Relaxed structures from a DFT study of atomic Cl adsorbed on hydroxylated monoclinic ZrO2(-111), with 2.3 terminal OH, 2.3 bridging OH and 2.3 H2O per nm²

They can include metastable forms and reference structures, such as a clean host or a free molecule. Learned potentials proposed many of the starting structures, and made any amorphous part.

A slab (ClH24O84Zr36, net moment 1 μB), relaxed in r2SCAN+rVV10 with the first 54 atoms held:
145
Lattice="11.9703 0 0 -4.9808 11.1149 0 0 0 28" pbc="T T F"
H 5.86 0.413 5.001
H 0.212 4.119 5
H 6.529 7.819 5
H 2.756 1.686 5.136
H 9.077 5.382 5.142
H 3.428 9.094 5.138
O 3.111 2.58 5.241
H 2.304 3.185 5.204
O -2.541 6.278 5.242
H 8.622 6.88 5.203
O 3.781 9.988 5.242
H 2.974 10.592 5.203
O 6.649 0.411 5.551
O 0.999 4.117 5.552
O 7.317 7.815 5.551
H 7.423 2.475 5.791
H 1.771 6.178 5.792
H -3.879 9.885 5.791
O 7.936 3.178 6.227
O 2.284 6.881 6.227
O -3.366 10.587 6.227
O 10.723 0.509 6.805
O 5.073 4.215 6.805
O -0.578 7.92 6.805
O 4.259 0.51 6.94
O -1.391 4.214 6.941
O 4.928 7.92 6.941
Zr 3.949 6.026 7.35
Zr -1.702 9.731 7.35
Zr 9.599 2.321 7.351
Zr 3.822 2.596 7.441
Zr -1.828 6.301 7.441
Zr 4.492 10.006 7.441
O 8.315 0.715 7.514
O 2.665 4.42 7.515
O -2.986 8.125 7.513
Zr 6.312 0.16 7.612
O 1.773 2 7.566
Zr 0.662 3.865 7.612
O 8.094 5.705 7.568
Zr 6.982 7.569 7.612
O 2.442 9.41 7.565
Zr 0.514 0.441 7.912
Zr 6.833 4.146 7.912
Zr 1.183 7.851 7.912
O 5.869 2.146 8.228
O 0.219 5.851 8.228
O 6.539 9.556 8.228
O -0.573 2.288 8.497
O 5.747 5.994 8.497
O 0.096 9.698 8.497
O 8.567 3.174 8.825
O 2.917 6.88 8.825
O -2.733 10.584 8.825
O 3.768 2.886 9.494
O -1.882 6.594 9.49
O 4.437 10.291 9.491
O 6.675 0.188 9.876
O 1.026 3.903 9.883
O 7.334 7.607 9.882
O 0.224 0.337 10.046
O 6.538 4.041 10.05
O 0.894 7.741 10.048
Zr 5.522 2.035 10.392
Zr -0.137 5.748 10.399
Zr 6.186 9.452 10.398
O 4.254 0.452 10.663
Zr -0.257 2.344 10.656
O -1.402 4.165 10.663
Zr 6.057 6.052 10.691
O 4.919 7.865 10.688
Zr 0.413 9.746 10.658
O 9.733 1.737 10.825
Zr 8.583 3.558 10.841
O 4.08 5.433 10.832
O -1.567 9.146 10.824
Zr -2.71 10.966 10.844
Zr 2.944 7.252 10.855
Zr 8.472 0.151 11.069
Zr 2.824 3.848 11.079
Zr -2.834 7.564 11.067
O 8.1 5.569 11.448
O 1.793 1.859 11.456
O 2.464 9.253 11.459
O 7.308 1.997 11.6
O 1.657 5.703 11.62
O -3.993 9.41 11.604
O 4.577 2.986 11.979
O -1.081 6.729 11.971
O 5.247 10.431 11.974
O -0.254 2.682 12.684
O 6.018 6.346 12.736
O 0.411 10.075 12.691
O 8.905 3.594 12.991
O -2.389 10.997 12.997
O 3.27 7.283 13.058
O 8.111 0.053 13.213
O 2.508 3.759 13.242
O -3.184 7.457 13.22
Zr 1.494 1.748 13.591
Zr 7.799 5.447 13.582
Zr 2.174 9.155 13.592
O 0.255 0.192 13.93
O 5.665 1.427 13.936
Zr 7.678 2.014 13.864
O -0.014 5.17 13.866
Zr 1.952 5.729 13.862
O 6.332 8.895 13.947
Zr -3.629 9.431 13.863
Zr 4.544 3.199 14.026
O 6.567 3.852 13.961
Zr -1.162 7.001 14.017
O 0.905 7.59 13.962
Zr 5.182 10.743 14.014
Zr -1.284 3.574 14.15
Zr -0.612 10.942 14.167
Zr 5.065 7.354 14.267
O 9.716 1.682 14.551
O 4.073 5.327 14.57
O -1.587 9.071 14.56
O 3.265 1.642 14.686
O -2.384 5.382 14.671
O 3.939 9.17 14.652
O 0.403 2.747 15.247
O 6.847 6.462 15.202
O 1.081 10.129 15.266
H 0.907 3.48 15.664
H 7.328 7.113 15.738
H 1.591 10.843 15.694
O 7.317 1.702 15.916
O 1.557 5.267 15.878
O -3.973 9.194 15.921
H 0.295 6.269 16.246
O -0.472 6.923 16.228
O 5.877 10.73 16.226
H 6.011 2.657 16.296
O 5.17 3.207 16.254
H 6.679 10.122 16.273
H 11.216 0.505 16.353
H -0.062 7.785 16.383
H 8.098 1.686 16.476
H 5.417 4.108 16.505
H 2.305 5.38 16.477
H -3.192 9.197 16.483
Cl 4.211 6.688 16.653

A slab (ClH24O84Zr36, net moment 1 μB), relaxed in r2SCAN+rVV10 with the first 54 atoms held:
145
Lattice="11.9703 0 0 -4.9808 11.1149 0 0 0 28" pbc="T T F"
H 5.86 0.413 5.001
H 0.212 4.119 5
H 6.529 7.819 5
H 2.756 1.686 5.136
H 9.077 5.382 5.142
H 3.428 9.094 5.138
O 3.111 2.58 5.241
H 2.304 3.185 5.204
O -2.541 6.278 5.242
H 8.622 6.88 5.203
O 3.781 9.988 5.242
H 2.974 10.592 5.203
O 6.649 0.411 5.551
O 0.999 4.117 5.552
O 7.317 7.815 5.551
H 7.423 2.475 5.791
H 1.771 6.178 5.792
H -3.879 9.885 5.791
O 7.936 3.178 6.227
O 2.284 6.881 6.227
O -3.366 10.587 6.227
O 10.723 0.509 6.805
O 5.073 4.215 6.805
O -0.578 7.92 6.805
O 4.259 0.51 6.94
O -1.391 4.214 6.941
O 4.928 7.92 6.941
Zr 3.949 6.026 7.35
Zr -1.702 9.731 7.35
Zr 9.599 2.321 7.351
Zr 3.822 2.596 7.441
Zr -1.828 6.301 7.441
Zr 4.492 10.006 7.441
O 8.315 0.715 7.514
O 2.665 4.42 7.515
O -2.986 8.125 7.513
Zr 6.312 0.16 7.612
O 1.773 2 7.566
Zr 0.662 3.865 7.612
O 8.094 5.705 7.568
Zr 6.982 7.569 7.612
O 2.442 9.41 7.565
Zr 0.514 0.441 7.912
Zr 6.833 4.146 7.912
Zr 1.183 7.851 7.912
O 5.869 2.146 8.228
O 0.219 5.851 8.228
O 6.539 9.556 8.228
O -0.573 2.288 8.497
O 5.747 5.994 8.497
O 0.096 9.698 8.497
O 8.567 3.174 8.825
O 2.917 6.88 8.825
O -2.733 10.584 8.825
O 3.768 2.882 9.491
O -1.881 6.592 9.494
O 4.438 10.298 9.49
O 6.665 0.197 9.882
O 1.025 3.893 9.876
O 7.346 7.609 9.883
O 0.225 0.331 10.048
O 6.543 4.042 10.046
O 0.888 7.746 10.05
Zr 5.516 2.042 10.399
Zr -0.128 5.74 10.392
Zr 6.183 9.453 10.399
O 4.249 0.456 10.686
Zr -0.256 2.336 10.658
O -1.396 4.157 10.662
Zr 6.063 6.049 10.656
O 4.918 7.87 10.663
Zr 0.407 9.757 10.691
O 9.734 1.737 10.824
Zr 8.59 3.556 10.844
O 4.083 5.442 10.825
Zr 2.933 7.263 10.841
O -1.57 9.138 10.833
Zr -2.706 10.957 10.855
Zr 8.467 0.154 11.067
Zr 2.822 3.857 11.069
Zr -2.826 7.553 11.078
O 2.449 9.275 11.447
O 1.794 1.843 11.459
O 8.113 5.564 11.456
O 7.308 1.999 11.604
O 1.657 5.702 11.6
O -3.993 9.409 11.62
O 4.577 3.02 11.974
O -1.073 6.69 11.979
O 5.24 10.435 11.971
O -0.258 2.666 12.691
O 6.066 6.388 12.683
O 0.369 10.054 12.736
O 8.913 3.587 12.997
O 3.255 7.299 12.991
O -2.379 10.989 13.058
O 8.117 0.048 13.22
O 2.461 3.759 13.213
O -3.142 7.463 13.242
Zr 1.505 1.745 13.593
Zr 7.814 5.453 13.59
Zr 2.149 9.153 13.581
Zr 7.673 2.021 13.864
O 6.574 3.898 13.926
O 0.015 5.133 13.937
Zr 2.028 5.72 13.865
O 6.306 8.875 13.866
Zr -3.698 9.434 13.861
O 0.236 0.18 13.963
O 5.664 1.486 13.95
Zr 4.513 3.333 14.014
Zr -1.106 6.904 14.025
O 0.916 7.558 13.958
Zr 5.159 10.707 14.018
Zr 5.037 7.28 14.149
Zr -1.28 3.533 14.167
Zr -0.585 11.059 14.266
O 9.716 1.66 14.56
O 4.066 5.388 14.55
O -1.577 9.033 14.569
O 3.27 1.761 14.653
O -2.386 5.348 14.686
O 3.936 9.087 14.671
O 6.723 6.451 15.247
O 1.195 10.164 15.202
O 0.412 2.719 15.267
H 0.922 3.432 15.695
H 7.227 7.184 15.664
H 1.676 10.809 15.743
O 7.332 1.797 15.923
O 1.668 5.411 15.916
O 7.879 8.969 15.877
O 5.211 3.327 16.224
H 6.616 9.968 16.245
O 5.85 10.624 16.229
H 6.014 2.72 16.272
H 5.567 4.217 16.348
H 0.361 6.368 16.296
O -0.48 6.918 16.253
H 11.242 0.37 16.384
H 8.113 1.799 16.484
H 2.449 5.394 16.476
H -0.233 7.821 16.5
H -3.344 9.082 16.477
Cl -1.439 10.391 16.652

A slab (ClH24O84Zr36, net moment 1 μB), relaxed in r2SCAN+rVV10 with the first 54 atoms held:
145
Lattice="11.9703 0 0 -4.9808 11.1149 0 0 0 28" pbc="T T F"
H 5.86 0.413 5.001
H 0.212 4.119 5
H 6.529 7.819 5
H 2.756 1.686 5.136
H 9.077 5.382 5.142
H 3.428 9.094 5.138
O 3.111 2.58 5.241
H 2.304 3.185 5.204
O -2.541 6.278 5.242
H 8.622 6.88 5.203
O 3.781 9.988 5.242
H 2.974 10.592 5.203
O 6.649 0.411 5.551
O 0.999 4.117 5.552
O 7.317 7.815 5.551
H 7.423 2.475 5.791
H 1.771 6.178 5.792
H -3.879 9.885 5.791
O 7.936 3.178 6.227
O 2.284 6.881 6.227
O -3.366 10.587 6.227
O 10.723 0.509 6.805
O 5.073 4.215 6.805
O -0.578 7.92 6.805
O 4.259 0.51 6.94
O -1.391 4.214 6.941
O 4.928 7.92 6.941
Zr 3.949 6.026 7.35
Zr -1.702 9.731 7.35
Zr 9.599 2.321 7.351
Zr 3.822 2.596 7.441
Zr -1.828 6.301 7.441
Zr 4.492 10.006 7.441
O 8.315 0.715 7.514
O 2.665 4.42 7.515
O -2.986 8.125 7.513
Zr 6.312 0.16 7.612
O 1.773 2 7.566
Zr 0.662 3.865 7.612
O 8.094 5.705 7.568
Zr 6.982 7.569 7.612
O 2.442 9.41 7.565
Zr 0.514 0.441 7.912
Zr 6.833 4.146 7.912
Zr 1.183 7.851 7.912
O 5.869 2.146 8.228
O 0.219 5.851 8.228
O 6.539 9.556 8.228
O -0.573 2.288 8.497
O 5.747 5.994 8.497
O 0.096 9.698 8.497
O 8.567 3.174 8.825
O 2.917 6.88 8.825
O -2.733 10.584 8.825
O 3.773 2.903 9.498
O -1.868 6.611 9.497
O 4.444 10.316 9.487
O 6.672 0.206 9.875
O 1.031 3.918 9.882
O 7.349 7.604 9.879
O 0.22 0.338 10.047
O 6.54 4.042 10.049
O 0.89 7.738 10.053
Zr 5.513 2.047 10.407
Zr -0.131 5.746 10.401
Zr 6.186 9.455 10.397
O 4.243 0.459 10.644
O -1.407 4.162 10.612
O 4.917 7.868 10.64
Zr -0.256 2.354 10.657
Zr 6.064 6.05 10.659
Zr 0.414 9.757 10.657
Zr 8.591 3.564 10.848
O 4.081 5.446 10.846
Zr 2.941 7.269 10.845
Zr -2.714 10.968 10.843
O 9.747 1.741 10.868
O -1.557 9.135 10.863
Zr 8.469 0.154 11.07
Zr 2.825 3.854 11.09
Zr -2.83 7.55 11.081
O 1.78 1.865 11.441
O 8.107 5.566 11.449
O 2.46 9.278 11.432
O 7.312 2.005 11.61
O 1.66 5.705 11.65
O -3.989 9.404 11.598
O 4.561 3.005 11.999
O -1.092 6.633 12.014
O 5.22 10.395 11.973
O -0.217 2.817 12.682
O 6.078 6.416 12.684
O 0.438 10.142 12.672
O 8.918 3.627 13.005
O 3.272 7.348 12.993
O -2.384 11.032 12.988
O 8.117 0.048 13.229
O -3.18 7.464 13.237
O 2.46 3.756 13.26
Zr 1.503 1.759 13.582
Zr 7.826 5.465 13.599
Zr 2.175 9.18 13.578
O 0.228 0.193 13.816
Zr 2.045 5.757 13.846
O 0.891 7.618 13.823
Zr -3.63 9.449 13.843
O 5.664 1.475 13.932
Zr 7.667 2.035 13.859
O 6.57 3.896 13.965
Zr -1.126 7.027 14.047
O 6.335 8.899 13.957
Zr 5.18 10.725 14.018
Zr 4.519 3.324 14.061
Zr -0.599 11.011 14.141
Zr -1.26 3.584 14.185
O 0.103 5.194 14.232
Zr 5.064 7.303 14.158
O 9.712 1.699 14.522
O 4.067 5.394 14.492
O -1.578 9.104 14.521
O 3.251 1.683 14.695
O -2.369 5.404 14.681
O 3.934 9.11 14.699
O 6.749 6.481 15.245
O 0.32 2.558 15.267
O 1.055 10.135 15.265
H 7.257 7.177 15.694
H 1.578 10.845 15.687
O 7.323 1.645 15.909
H 0.866 3.101 15.873
O -3.956 9.263 15.91
O 1.96 6.337 16.004
H 11.289 0.628 16.214
O 5.222 3.172 16.227
O 5.935 10.846 16.192
H 6.015 2.56 16.305
O -0.492 7.309 16.259
H -0.295 8.258 16.254
H 6.729 10.231 16.256
H 0.392 6.879 16.38
H 8.113 1.646 16.459
H 2.774 6.496 16.499
H -3.17 9.247 16.464
H 4.558 2.968 16.894
Cl 2.199 4.207 17.041
